Relaxed surfaces of Ti6B11Tl (P-6m2)

Miller indices refer to the conventional cell with roughly a = 3.0 Å, c = 43.0 Å. A slab's termination, or an adsorbate's site, needn't be the most stable one. Unless it was free, the lattice is the bulk crystal's, which may come from another functional.

A (0001) slab (22 B, 12 Ti and 2 Tl atoms), relaxed in r2SCAN:
36
Lattice="3.0425 0 0 -1.5212 2.6349 0 0 0 54.7933" pbc="T T F"
Tl 0 1.757 7.285
Ti 0 0 9.785
B 1.521 0.878 11.307
B 0 1.757 11.31
Ti 0 0 12.923
B 1.521 0.878 14.536
B 0 1.757 14.536
Ti 0 0 16.149
B 1.521 0.878 17.752
B 0 1.757 17.752
Ti 0 0 19.359
B 1.521 0.878 20.967
B 0 1.757 20.967
Ti 0 0 22.575
B 1.521 0.878 24.182
B 0 1.757 24.182
Ti 0 0 25.789
B 1.521 0.878 27.397
B 0 1.757 27.397
Ti 0 0 29.005
B 1.521 0.878 30.611
B 0 1.757 30.612
Ti 0 0 32.218
B 1.521 0.878 33.826
B 0 1.757 33.827
Ti 0 0 35.435
B 1.521 0.878 37.041
B 0 1.757 37.041
Ti 0 0 38.644
B 1.521 0.878 40.257
B 0 1.757 40.258
Ti 0 0 41.87
B 1.521 0.878 43.487
B 0 1.757 43.484
Ti 0 0 45.008
Tl 0 1.757 47.508

A (10-18) slab (110 B, 60 Ti and 10 Tl atoms), relaxed in r2SCAN with the first 123 atoms held:
180
Lattice="3.0425 0 0 0 47.9121 0 0 0 31.2643" pbc="T T F"
Ti 1.521 3.74 11.538
B 0 1.909 11.619
B 1.521 31.911 11.647
Ti 0 33.739 11.565
B 1.521 12.521 11.928
B 0 42.502 11.946
Ti 0 10.68 12.004
Ti 1.521 40.672 12.027
B 1.521 8.843 12.082
B 0 38.843 12.109
B 1.521 1.523 12.408
B 0 31.524 12.436
Ti 1.521 29.698 12.519
Ti 0 47.604 12.489
B 0 27.864 12.598
B 1.521 45.775 12.571
B 0 8.458 12.872
Tl 0 16.457 12.878
B 1.521 38.457 12.898
B 0 4.796 13.034
Ti 1.521 6.622 12.95
Ti 0 36.628 12.98
B 1.521 34.797 13.061
Ti 0 13.5 13.386
B 1.521 27.476 13.387
Ti 1.521 43.56 13.442
B 0 45.389 13.36
B 1.521 11.739 13.501
B 1.521 23.808 13.546
Ti 0 25.64 13.465
B 0 41.73 13.524
B 1.521 4.41 13.823
Ti 0 2.581 13.905
Ti 1.521 32.58 13.931
B 0 34.411 13.85
B 1.521 0.75 13.986
B 0 30.751 14.013
Tl 0 19.09 14.169
B 0 11.362 14.294
B 0 23.413 14.33
B 1.521 41.343 14.312
B 0 7.684 14.449
Ti 1.521 9.521 14.37
Ti 1.521 21.66 14.45
Ti 0 39.513 14.394
B 1.521 37.684 14.476
B 0 0.363 14.774
B 1.521 30.365 14.802
Ti 0 28.539 14.885
B 0 44.616 14.938
Ti 1.521 46.445 14.855
B 1.521 26.704 14.965
B 1.521 7.299 15.238
Tl 1.521 15.298 15.245
Ti 0 5.463 15.316
Ti 1.521 35.469 15.346
B 0 37.297 15.264
B 1.521 3.637 15.4
B 0 33.638 15.428
B 1.521 44.23 15.726
Ti 1.521 12.341 15.752
Ti 1.521 24.481 15.831
B 0 26.316 15.753
Ti 0 42.401 15.808
B 0 10.58 15.867
B 0 22.649 15.912
B 1.521 40.57 15.89
B 0 3.251 16.189
B 1.521 33.252 16.216
Ti 1.521 1.422 16.271
Ti 0 31.421 16.297
B 1.521 29.592 16.379
B 0 47.503 16.352
Tl 1.521 17.931 16.535
Ti 0 8.361 16.737
B 1.521 10.202 16.66
B 1.521 22.254 16.696
B 0 40.184 16.678
B 1.521 6.524 16.815
Ti 0 20.501 16.816
B 0 36.525 16.842
Ti 1.521 38.354 16.76
B 1.521 47.116 17.141
B 0 29.205 17.168
Ti 0 45.286 17.222
B 0 25.545 17.331
Ti 1.521 27.38 17.252
B 1.521 43.457 17.304
B 0 6.14 17.604
Tl 0 14.138 17.611
B 1.521 36.138 17.63
Ti 1.521 4.304 17.683
Ti 0 34.31 17.713
B 0 2.477 17.766
B 1.521 32.479 17.794
Ti 0 11.182 18.118
B 1.521 25.157 18.119
B 0 43.071 18.093
B 1.521 9.421 18.234
Ti 0 23.322 18.198
Ti 1.521 41.241 18.174
B 1.521 21.49 18.278
B 0 39.411 18.256
Ti 0 0.262 18.637
B 1.521 2.091 18.555
B 0 32.093 18.582
B 0 28.433 18.746
Ti 1.521 30.262 18.663
B 1.521 46.343 18.718
Tl 0 16.772 18.901
B 0 9.043 19.027
B 1.521 39.025 19.045
Ti 1.521 7.202 19.103
B 0 21.094 19.063
Ti 0 37.195 19.126
Ti 1.521 19.342 19.182
B 1.521 35.366 19.208
B 1.521 28.046 19.534
B 0 45.957 19.507
Ti 0 26.22 19.618
Ti 1.521 44.126 19.588
B 1.521 24.386 19.697
B 0 42.298 19.67
B 1.521 10.953 7.587
B 0 10.671 8.019
Ti 1.521 8.771 8.273
B 0 7.121 8.395
B 1.521 6.639 9.004
B 1.521 13.926 9.043
B 0 43.868 9.03
Ti 0 4.824 9.219
B 1.521 3.143 9.325
B 0 13.757 9.541
B 1.521 43.623 9.474
B 0 9.94 9.681
Ti 1.521 11.799 9.661
Ti 0 41.692 9.712
B 1.521 40.031 9.823
B 0 2.643 9.941
Ti 1.521 0.814 10.181
B 0 47.029 10.277
B 0 39.551 10.44
B 1.521 9.576 10.491
Ti 0 7.744 10.623
B 1.521 5.917 10.651
Ti 1.521 37.741 10.667
B 0 36.06 10.768
B 1.521 46.568 10.937
B 0 12.914 11.136
Ti 1.521 14.663 11.102
B 1.521 42.876 11.13
Ti 0 44.74 11.085
B 0 5.544 11.446
B 1.521 35.547 11.378
B 0 34.898 19.897
Ti 1.521 33.188 20.02
Tl 1.521 12.849 20.242
B 0 31.346 20.265
Ti 0 40.195 20.411
B 1.521 41.831 20.362
Ti 1.521 9.988 20.459
Ti 1.521 22.161 20.528
B 0 24.007 20.504
B 0 20.335 20.657
B 1.521 30.836 20.878
Ti 0 29.136 20.978
B 1.521 27.294 21.211
B 1.521 19.927 21.449
Ti 0 18.155 21.528
Tl 1.521 15.493 21.563
B 0 26.785 21.827
Ti 1.521 25.092 21.932
B 0 23.245 22.164
Tl 0 11.382 22.848
B 1.521 22.743 22.767
Ti 0 21.047 22.874
B 1.521 19.193 23.096
B 0 18.667 23.719
Ti 1.521 17.118 23.961
Tl 0 14.26 24.287

A (10-18) slab (110 B, 60 Ti and 10 Tl atoms), relaxed in r2SCAN with the first 72 atoms held:
180
Lattice="3.0425 0 0 0 47.9121 0 0 0 26.5608" pbc="T T F"
B 0 7.887 11.05
Ti 1.521 6.058 11.132
B 1.521 37.889 11.077
B 0 4.227 11.212
B 1.521 34.229 11.24
Ti 0 36.058 11.158
Tl 1.521 22.568 11.396
B 1.521 14.839 11.521
B 0 44.821 11.539
Ti 0 12.998 11.597
B 1.521 26.89 11.557
Ti 1.521 42.991 11.621
B 1.521 11.161 11.675
Ti 0 25.138 11.677
B 0 41.162 11.702
B 1.521 3.841 12.001
B 0 33.842 12.029
Ti 0 2.01 12.082
Ti 1.521 32.016 12.112
B 1.521 0.182 12.165
B 0 30.182 12.192
Ti 1.521 8.94 12.543
B 0 10.776 12.465
Tl 0 18.775 12.471
B 1.521 40.775 12.491
B 0 7.114 12.627
Ti 0 38.947 12.573
B 1.521 37.116 12.655
Ti 0 15.819 12.979
B 1.521 29.794 12.98
Ti 1.521 45.878 13.035
B 0 47.707 12.953
B 1.521 14.057 13.094
B 1.521 26.127 13.139
Ti 0 27.959 13.058
B 0 44.048 13.117
B 1.521 6.728 13.416
B 0 36.729 13.443
Ti 0 4.899 13.498
Ti 1.521 34.898 13.524
B 1.521 3.068 13.579
B 0 33.07 13.606
Tl 0 21.409 13.762
B 0 13.68 13.887
B 0 25.731 13.923
B 1.521 43.662 13.905
B 0 10.002 14.042
Ti 1.521 11.839 13.963
Ti 1.521 23.979 14.043
Ti 0 41.832 13.987
B 1.521 40.002 14.069
Ti 1.521 0.851 14.449
B 0 2.682 14.367
B 1.521 32.683 14.395
Ti 0 30.857 14.478
B 0 46.935 14.531
B 1.521 29.023 14.558
B 1.521 9.617 14.831
Tl 1.521 17.616 14.838
Ti 0 7.781 14.91
Ti 1.521 37.787 14.94
B 0 39.616 14.857
B 1.521 5.955 14.993
B 0 35.957 15.021
Ti 1.521 14.66 15.345
B 0 28.635 15.346
B 1.521 46.548 15.319
Ti 1.521 26.799 15.425
Ti 0 44.719 15.401
B 0 12.898 15.46
B 0 24.967 15.505
B 1.521 42.889 15.483
Tl 0 21.057 7.013
B 1.521 2.563 7.527
Ti 0 4.204 7.482
B 0 32.302 7.698
B 0 12.947 7.808
B 1.521 42.952 7.833
Ti 1.521 11.281 7.858
Ti 0 41.287 7.883
B 0 9.511 7.992
B 1.521 39.541 8.021
B 0 2.076 8.147
B 1.521 32.063 8.147
Ti 0 18.059 8.23
Ti 1.521 0.248 8.362
B 1.521 16.521 8.438
Tl 0 23.908 8.379
Ti 0 30.144 8.399
B 1.521 28.465 8.516
B 0 46.499 8.47
B 1.521 9.04 8.599
B 0 39.047 8.611
B 1.521 5.39 8.829
Ti 0 7.226 8.831
Ti 1.521 37.189 8.844
B 0 35.488 8.942
B 0 15.995 9.067
B 0 27.991 9.112
B 1.521 45.974 9.069
Ti 1.521 14.105 9.169
Ti 0 44.112 9.191
Ti 1.521 26.281 9.349
B 0 12.284 9.36
B 1.521 42.291 9.385
B 0 4.999 9.624
B 1.521 35.028 9.601
B 0 1.323 9.789
Ti 1.521 3.179 9.759
Tl 1.521 20.078 9.828
B 1.521 31.316 9.803
Ti 0 33.188 9.751
B 1.521 11.918 10.128
Ti 0 10.09 10.224
B 0 41.917 10.151
B 1.521 8.279 10.256
B 0 38.264 10.265
Ti 1.521 40.096 10.256
B 1.521 0.938 10.581
Ti 1.521 16.987 10.623
B 0 30.935 10.607
B 0 15.208 10.692
Ti 1.521 29.103 10.739
B 1.521 45.192 10.718
Ti 0 47.027 10.707
B 0 27.273 10.777
Ti 1.521 3.757 15.823
B 0 5.596 15.807
B 1.521 35.587 15.841
Ti 0 33.75 15.851
B 0 1.926 15.955
B 1.521 31.929 15.977
B 1.521 12.5 16.248
Ti 0 10.68 16.278
B 1.521 24.555 16.292
Ti 1.521 40.682 16.303
B 0 42.515 16.295
B 1.521 8.859 16.377
Tl 1.521 20.142 16.384
Ti 0 22.8 16.41
B 0 38.861 16.409
B 1.521 1.54 16.757
Ti 1.521 29.695 16.799
B 0 31.546 16.77
Ti 0 47.583 16.804
B 0 27.874 16.934
B 1.521 45.748 16.957
B 0 8.484 17.142
B 1.521 38.487 17.175
Ti 1.521 6.679 17.327
Ti 0 36.667 17.369
B 0 4.847 17.451
B 1.521 34.805 17.491
B 0 45.291 17.619
Ti 0 13.419 17.668
Tl 0 16.36 17.718
Ti 0 25.654 17.72
B 1.521 27.489 17.728
Ti 1.521 43.589 17.716
B 1.521 11.722 17.93
B 0 41.731 17.949
B 1.521 4.343 18.047
B 1.521 23.864 17.964
B 0 34.281 18.09
Ti 0 2.713 18.17
Ti 1.521 32.62 18.196
B 1.521 0.786 18.409
B 0 30.794 18.41
B 0 11.246 18.514
B 1.521 41.237 18.539
Ti 1.521 9.474 18.647
B 0 23.356 18.592
B 0 7.826 18.697
B 1.521 37.827 18.726
Ti 0 39.491 18.677
Ti 1.521 21.785 18.817
B 0 0.539 18.855
B 1.521 30.305 19.031
Tl 0 19.097 19.136
Ti 0 28.669 19.078

A (10-17) slab (110 B, 60 Ti and 10 Tl atoms), relaxed in r2SCAN with the first 120 atoms held:
180
Lattice="3.0425 0 0 1.5212 46.8127 0 0 0 30.9468" pbc="T T F"
Ti 1.521 30.247 11.576
B 3.042 45.961 11.622
B 3.042 6.095 11.734
B 3.042 28.419 11.748
Ti 3.042 37.192 11.686
Ti 1.521 44.138 11.797
Ti 1.521 4.273 11.908
B 1.521 13.062 11.854
B 1.521 35.368 11.859
Ti 3.042 11.227 12.023
B 3.042 42.314 11.971
B 3.042 2.448 12.082
B 1.521 9.397 12.193
Tl 3.042 17.041 12.604
B 1.521 28.071 12.554
Ti 3.042 26.242 12.726
B 3.042 35.021 12.667
Ti 1.521 33.197 12.84
B 1.521 41.968 12.778
B 1.521 2.102 12.889
B 1.521 24.417 12.899
B 3.042 9.052 13.001
B 3.042 31.375 13.015
Ti 3.042 40.144 12.952
Ti 3.042 0.278 13.062
B 1.521 38.322 13.126
Ti 1.521 7.222 13.173
B 3.042 45.268 13.237
B 3.042 5.403 13.348
Ti 3.042 14.114 13.26
B 1.521 12.361 13.464
B 3.042 24.062 13.702
Tl 3.042 19.737 13.759
B 1.521 31.028 13.822
Ti 1.521 22.317 13.91
B 3.042 37.976 13.933
Ti 3.042 29.209 13.997
B 1.521 44.922 14.044
Ti 1.521 36.154 14.108
B 1.521 5.057 14.156
B 1.521 27.381 14.169
Ti 3.042 43.1 14.218
Ti 3.042 3.235 14.33
B 3.042 12.024 14.275
B 3.042 34.329 14.281
Ti 1.521 10.189 14.444
B 1.521 41.276 14.392
B 1.521 1.41 14.503
B 3.042 8.358 14.615
Tl 1.521 16.003 15.025
B 3.042 27.033 14.976
Ti 1.521 25.204 15.147
B 1.521 33.983 15.088
B 3.042 40.93 15.2
B 3.042 1.064 15.311
B 3.042 23.379 15.32
Ti 3.042 32.159 15.262
B 1.521 8.014 15.423
B 1.521 30.337 15.436
Ti 1.521 39.106 15.373
B 3.042 37.284 15.548
Ti 3.042 46.052 15.484
Ti 3.042 6.184 15.594
Ti 1.521 13.076 15.682
B 1.521 44.23 15.659
B 1.521 4.365 15.77
B 3.042 11.323 15.886
B 1.521 23.023 16.124
Tl 1.521 18.698 16.181
B 3.042 29.99 16.243
Ti 3.042 21.279 16.332
Ti 1.521 28.171 16.419
B 1.521 36.938 16.355
Ti 3.042 35.116 16.529
B 3.042 43.884 16.466
B 3.042 4.019 16.577
B 3.042 26.343 16.591
Ti 1.521 42.062 16.64
B 1.521 10.986 16.697
B 1.521 33.291 16.703
Ti 1.521 2.197 16.752
B 3.042 40.238 16.814
B 3.042 0.372 16.925
Ti 3.042 9.151 16.866
B 1.521 7.32 17.037
Tl 3.042 14.965 17.447
B 1.521 25.995 17.398
B 3.042 32.945 17.51
Ti 3.042 24.166 17.569
B 1.521 39.892 17.621
B 1.521 0.026 17.732
B 1.521 22.34 17.742
Ti 1.521 31.121 17.684
B 3.042 6.976 17.845
Ti 3.042 38.068 17.795
B 3.042 29.298 17.858
Ti 1.521 45.014 17.906
Ti 1.521 5.146 18.016
B 1.521 36.245 17.969
Ti 3.042 12.038 18.104
B 3.042 43.192 18.08
B 3.042 3.327 18.192
B 1.521 10.285 18.308
B 3.042 21.985 18.545
Tl 3.042 17.66 18.603
B 1.521 28.952 18.665
Ti 1.521 20.241 18.753
Ti 3.042 27.133 18.841
B 3.042 35.899 18.777
B 1.521 42.846 18.888
B 1.521 2.981 18.999
B 1.521 25.305 19.013
Ti 1.521 34.077 18.951
B 3.042 9.948 19.119
B 3.042 32.253 19.125
Ti 3.042 41.023 19.062
Ti 3.042 1.158 19.173
B 1.521 39.2 19.236
Ti 1.521 8.113 19.288
B 3.042 46.146 19.347
B 1.521 11.263 7.592
B 3.042 11.01 8.042
Ti 3.042 42.091 8.245
Ti 3.042 2.224 8.362
Ti 1.521 9.135 8.398
B 1.521 40.457 8.365
B 1.521 0.574 8.48
B 3.042 7.469 8.598
B 1.521 14.323 8.901
B 3.042 39.997 9.007
B 3.042 0.127 9.128
B 1.521 7.036 9.237
Ti 1.521 38.182 9.315
B 3.042 14.175 9.405
Ti 3.042 45.167 9.446
B 3.042 36.496 9.501
B 1.521 43.341 9.53
B 1.521 3.464 9.644
Ti 3.042 5.288 9.558
Ti 1.521 12.226 9.62
B 3.042 10.372 9.74
B 1.521 36.024 10.141
B 3.042 42.993 10.346
B 3.042 3.124 10.46
Ti 3.042 34.212 10.475
B 1.521 10.051 10.568
Ti 1.521 41.185 10.57
Ti 1.521 1.315 10.68
B 1.521 32.528 10.656
B 3.042 39.334 10.685
Ti 3.042 8.229 10.789
B 1.521 46.298 10.819
B 1.521 6.425 10.933
Ti 1.521 15.16 10.92
B 3.042 13.414 11.041
B 3.042 32.046 11.29
B 1.521 38.995 11.501
B 3.042 24.967 19.837
B 1.521 31.795 19.829
B 3.042 38.919 19.764
B 1.521 45.876 19.88
Ti 1.521 23.125 19.955
Ti 3.042 30.119 20.048
Tl 1.521 13.805 20.142
B 3.042 21.308 20.177
B 1.521 28.287 20.377
Ti 1.521 10.952 20.506
B 1.521 20.941 20.988
B 3.042 27.81 21.017
Ti 3.042 19.174 21.158
Ti 1.521 26.124 21.21
Tl 1.521 16.516 21.321
B 3.042 24.291 21.534
B 1.521 23.82 22.162
Ti 3.042 22.131 22.355
B 1.521 20.293 22.672
Tl 3.042 12.473 22.819
B 3.042 19.799 23.32
Ti 1.521 18.262 23.636
Tl 3.042 15.424 24.109

A (10-16) slab (110 B, 60 Ti and 10 Tl atoms), relaxed in r2SCAN with the first 117 atoms held:
180
Lattice="3.0425 0 0 0 45.8386 0 0 0 31.438" pbc="T T F"
B 0 25.287 11.714
Ti 0 5.104 11.783
B 0 10.251 11.803
B 0 45.815 11.77
B 1.521 38.872 12.026
Ti 1.521 44.002 12.04
B 1.521 3.296 12.055
B 0 31.929 12.282
Ti 0 37.06 12.296
B 0 42.192 12.311
B 1.521 24.983 12.537
B 1.521 9.957 12.631
Ti 1.521 30.116 12.552
B 1.521 35.249 12.567
Ti 0 23.165 12.805
B 0 28.306 12.823
B 0 2.994 12.879
Ti 0 8.134 12.896
Ti 1.521 1.183 13.15
B 1.521 21.351 13.074
B 1.521 41.889 13.135
B 1.521 6.315 13.164
Tl 0 13.97 13.17
B 0 34.946 13.391
Ti 0 40.078 13.405
B 0 45.209 13.419
B 1.521 28.002 13.647
Ti 1.521 33.136 13.662
B 1.521 38.266 13.675
B 0 21.039 13.895
Ti 0 26.195 13.919
B 0 31.323 13.931
B 0 6.013 13.989
Ti 0 11.082 13.98
Tl 0 16.723 14.181
Ti 1.521 19.308 14.195
B 1.521 24.378 14.187
B 1.521 44.906 14.244
Ti 1.521 4.195 14.256
B 1.521 9.342 14.276
B 0 2.388 14.528
B 0 37.963 14.5
Ti 0 43.093 14.513
B 1.521 31.02 14.756
Ti 1.521 36.151 14.77
B 1.521 41.283 14.784
B 0 24.074 15.011
Ti 0 29.207 15.025
B 0 34.34 15.04
B 0 9.048 15.104
Ti 1.521 22.256 15.278
B 1.521 27.397 15.296
B 1.521 2.085 15.352
Ti 1.521 7.225 15.37
B 0 20.442 15.548
Ti 0 0.274 15.623
B 0 5.406 15.637
Tl 1.521 13.061 15.643
B 0 40.98 15.608
B 1.521 34.037 15.864
Ti 1.521 39.169 15.879
B 1.521 44.3 15.892
B 0 27.093 16.12
Ti 0 32.227 16.135
B 0 37.357 16.148
B 1.521 20.13 16.369
Ti 1.521 25.286 16.392
B 1.521 30.414 16.405
B 1.521 5.105 16.462
Ti 1.521 10.173 16.453
Ti 0 3.287 16.73
B 0 8.433 16.749
Tl 1.521 15.814 16.654
Ti 0 18.399 16.668
B 0 23.47 16.66
B 0 43.997 16.717
B 1.521 1.479 17.001
B 1.521 37.054 16.973
Ti 1.521 42.184 16.987
B 0 30.111 17.229
Ti 0 35.242 17.243
B 0 40.374 17.257
B 1.521 23.165 17.484
Ti 1.521 28.298 17.499
B 1.521 33.431 17.513
B 1.521 8.14 17.577
B 0 1.176 17.826
Ti 0 6.316 17.843
Ti 0 21.348 17.752
B 0 26.488 17.769
B 1.521 19.534 18.021
B 1.521 4.497 18.11
Tl 0 12.153 18.116
B 1.521 40.071 18.081
Ti 1.521 45.204 18.096
B 0 33.128 18.337
Ti 0 38.26 18.352
B 0 43.391 18.366
B 1.521 26.185 18.593
Ti 1.521 31.318 18.608
B 1.521 36.448 18.622
B 0 19.221 18.842
B 0 4.196 18.935
Ti 0 9.265 18.926
Ti 0 24.377 18.865
B 0 29.506 18.878
Tl 0 14.905 19.127
Ti 1.521 17.491 19.142
B 1.521 22.561 19.133
Ti 1.521 2.378 19.203
B 1.521 7.524 19.222
B 1.521 43.088 19.19
B 0 36.145 19.446
B 0 0.57 19.474
Ti 0 41.276 19.46
B 1.521 29.202 19.702
B 1.521 39.465 19.73
Ti 0 38.753 7.494
B 1.521 37.127 7.707
B 0 36.696 8.367
B 1.521 7.952 8.462
Ti 0 41.817 8.592
B 1.521 40.07 8.726
Ti 1.521 34.902 8.781
B 0 7.721 8.923
B 0 33.231 9.06
Ti 1.521 5.867 9.369
B 1.521 11.066 9.617
B 0 39.748 9.558
B 0 4.211 9.659
B 1.521 32.791 9.713
Ti 0 44.845 9.704
B 1.521 43.096 9.817
Ti 1.521 37.961 9.87
B 0 10.942 10.131
Ti 0 30.983 10.137
B 0 36.12 10.084
B 1.521 3.811 10.322
Ti 1.521 9.01 10.441
B 1.521 29.308 10.413
Ti 0 2.091 10.741
B 0 7.175 10.651
B 0 42.785 10.657
B 1.521 0.259 10.926
B 1.521 35.831 10.915
Ti 1.521 40.975 10.936
B 0 28.867 11.078
Ti 0 34.035 11.229
B 0 39.17 11.224
B 1.521 32.214 11.44
B 1.521 6.892 11.499
Ti 1.521 27.04 11.495
Ti 1.521 12 11.592
Ti 0 27.45 19.924
B 0 22.269 19.975
B 0 7.209 20.062
B 1.521 0.221 20.202
Ti 1.521 5.462 20.17
Ti 1.521 20.435 20.189
B 1.521 25.616 20.334
B 0 39.25 20.297
B 0 18.634 20.506
Ti 0 44.41 20.5
Tl 1.521 11.172 20.868
B 1.521 42.56 20.944
B 0 25.171 21
B 1.521 18.31 21.336
Ti 1.521 23.5 21.284
Ti 1.521 8.369 21.355
B 0 42.334 21.417
Ti 0 16.558 21.601
B 0 21.685 21.703
Tl 1.521 13.926 21.916
B 1.521 21.248 22.356
Ti 0 19.573 22.638
B 1.521 17.754 23.051
Tl 0 9.958 23.601
B 0 17.295 23.725
Ti 1.521 15.782 24.132
Tl 0 12.97 24.751

A (10-13) slab (88 B, 48 Ti and 8 Tl atoms), relaxed in r2SCAN with the first 66 atoms held:
144
Lattice="3.0425 0 0 1.5212 43.7462 0 0 0 27.6722" pbc="T T F"
Tl 3.042 18.13 11.553
B 1.521 4.26 11.684
Ti 3.042 9.157 11.691
B 1.521 14.083 11.703
Ti 1.521 23.564 11.659
B 3.042 28.399 11.654
B 3.042 0.94 11.967
B 1.521 34.884 11.952
Ti 3.042 39.785 11.959
Tl 3.042 21.014 12.083
Ti 1.521 26.654 12.226
B 3.042 31.563 12.235
B 1.521 7.421 12.265
Ti 3.042 12.332 12.274
B 3.042 4.101 12.548
B 1.521 38.046 12.533
Ti 3.042 42.947 12.54
B 1.521 10.584 12.846
Ti 3.042 15.421 12.841
B 3.042 24.912 12.799
Ti 1.521 29.828 12.809
B 3.042 34.725 12.816
Ti 1.521 2.36 13.121
B 3.042 7.263 13.129
B 1.521 41.207 13.114
B 1.521 13.756 13.429
B 3.042 28.084 13.382
Ti 1.521 32.985 13.389
B 3.042 37.887 13.397
B 3.042 0.622 13.695
Ti 1.521 5.525 13.702
B 3.042 10.427 13.71
B 1.521 24.743 13.661
B 3.042 31.246 13.963
Ti 1.521 36.149 13.97
B 3.042 41.048 13.978
Tl 1.521 17.654 14.145
B 1.521 27.923 14.245
B 3.042 3.784 14.275
Ti 1.521 8.681 14.282
B 3.042 13.607 14.294
Ti 3.042 23.088 14.25
B 3.042 34.408 14.544
B 1.521 0.464 14.558
Ti 1.521 39.308 14.551
Tl 1.521 20.538 14.675
Ti 3.042 26.177 14.818
B 1.521 31.087 14.827
B 3.042 6.945 14.856
Ti 1.521 11.856 14.865
B 1.521 3.625 15.139
B 3.042 37.57 15.124
Ti 1.521 42.471 15.132
B 3.042 10.108 15.437
Ti 1.521 14.945 15.433
B 1.521 24.435 15.391
Ti 3.042 29.352 15.401
B 1.521 34.249 15.408
Ti 3.042 1.884 15.712
B 1.521 6.787 15.72
B 3.042 40.731 15.705
B 3.042 13.28 16.02
B 1.521 27.607 15.973
Ti 3.042 32.509 15.981
B 1.521 37.411 15.988
B 3.042 24.267 16.253
B 1.521 38.925 7.651
Ti 1.521 30.68 7.788
B 1.521 11.41 7.934
B 3.042 38.83 8.164
B 3.042 29.107 8.27
B 3.042 11.26 8.428
Ti 1.521 33.863 8.362
B 1.521 14.677 8.538
B 3.042 1.52 8.812
B 3.042 32.173 8.783
Ti 1.521 37.076 8.866
B 1.521 28.799 8.989
B 3.042 14.64 9.065
Ti 1.521 9.502 9.177
B 1.521 1.426 9.322
B 3.042 35.32 9.342
Ti 1.521 40.223 9.443
Ti 1.521 12.79 9.7
Ti 3.042 27.114 9.709
B 1.521 32.006 9.656
B 3.042 7.926 9.752
B 3.042 38.505 9.944
Ti 1.521 43.417 10.028
B 3.042 11.01 10.224
B 1.521 35.183 10.212
Ti 1.521 15.923 10.326
B 1.521 25.476 10.254
Ti 3.042 30.302 10.267
B 1.521 7.645 10.473
B 3.042 41.68 10.514
Ti 3.042 2.82 10.612
B 3.042 14.254 10.835
B 1.521 28.535 10.784
Ti 3.042 33.447 10.808
B 1.521 38.351 10.808
B 3.042 25.157 10.963
B 1.521 1.099 11.103
B 1.521 10.875 11.105
Ti 3.042 6.014 11.187
B 1.521 31.721 11.396
Ti 3.042 36.609 11.389
B 1.521 41.524 11.368
Ti 3.042 5.056 16.247
B 1.521 0.148 16.306
B 1.521 9.957 16.316
Ti 3.042 35.709 16.471
B 1.521 30.733 16.624
B 1.521 40.575 16.57
Ti 3.042 8.181 16.807
Ti 1.521 22.59 16.825
B 3.042 27.355 16.77
B 1.521 3.334 16.859
B 1.521 13.113 16.898
Tl 3.042 17.146 17.038
Ti 3.042 38.855 17.059
B 3.042 30.663 17.177
B 1.521 34.005 17.208
B 1.521 43.737 17.163
Ti 3.042 11.413 17.303
Ti 1.521 25.745 17.326
B 1.521 6.555 17.518
Tl 3.042 20.028 17.589
Ti 3.042 42.004 17.645
B 3.042 3.188 17.731
B 3.042 33.858 17.723
Ti 3.042 14.472 17.979
B 3.042 24.016 18.048
Ti 1.521 1.46 18.22
B 3.042 6.271 18.222
B 1.521 40.245 18.35
Ti 1.521 4.669 18.792
B 1.521 23.679 18.789
B 3.042 40.152 18.861
Ti 3.042 22.242 19.431
B 3.042 2.872 19.52
Tl 1.521 16.414 19.948
B 1.521 2.785 20.02
Tl 1.521 19.584 20.573
